Relaxed point defects in PCu3SSe3 (Cm)

Each is one defect in a periodic cell, named by the atoms that it adds and removes. Nearby atoms may have rearranged, and its site needn't be the most stable one. Unless it was free, the lattice is the bulk crystal's, which may come from another functional.

P in place of one Cu atom (Cu17P7S6Se18, charge +1, atomic moments summing to 0.8 μB), loosely relaxed in r2SCAN:
48
Lattice="3.764 -7.6939 5.3311 -3.764 -7.6939 -5.3311 7.6831 3.847 -5.3322" pbc="T T T"
Cu 2.067 -5.878 -8.168
P 5.503 -1.889 -7.942
Se 0.13 -5.66 -6.811
Se 3.905 -5.851 -6.688
Se 3.734 -1.751 -6.457
Cu 0.076 -7.687 -5.529
P 0.185 -3.878 -5.425
P 3.869 -7.673 -5.33
P 7.691 -3.955 -5.294
Cu 3.916 -3.923 -5.281
Cu 7.532 0.124 -5.301
Cu 7.518 -7.772 -5.205
S -1.877 -8.028 -4.416
S 1.917 -3.839 -4.22
Se 1.974 -7.684 -4.056
S 5.558 -7.641 -4.069
S 5.597 -0.005 -4.068
Se 5.948 -11.531 -4.025
Se 5.884 -3.849 -3.946
Cu 1.75 -5.611 -2.859
Cu 1.895 -9.707 -2.765
Cu -1.865 -9.585 -2.788
Cu 5.758 -9.498 -2.825
Cu 1.852 -2.146 -2.764
Cu 5.504 -5.87 -2.71
Cu 5.746 -1.793 -2.735
Cu 9.278 -5.517 -2.541
Se -0.111 -1.847 -1.455
Se 3.87 -9.714 -1.412
Se -0.142 -5.662 -1.407
Se 3.795 -2.121 -1.414
Se -0.001 -13.544 -1.295
Se 0.009 -9.618 -1.292
Se 3.606 -5.753 -1.313
Se 7.648 -1.81 -1.315
Se 7.387 -5.738 -1.169
P 0.123 -0.072 -0.068
Cu 3.711 -7.769 0.047
P 3.789 -3.893 -0.012
P 7.555 -7.533 0.175
Cu 7.521 -3.712 0.153
S 1.747 -7.77 1.234
Se 1.926 -3.934 1.305
S 5.483 -3.829 1.258
Se 5.718 -7.691 1.444
Se 1.637 -11.487 1.658
Cu 1.898 -5.986 2.571
Cu 5.635 -5.598 2.604
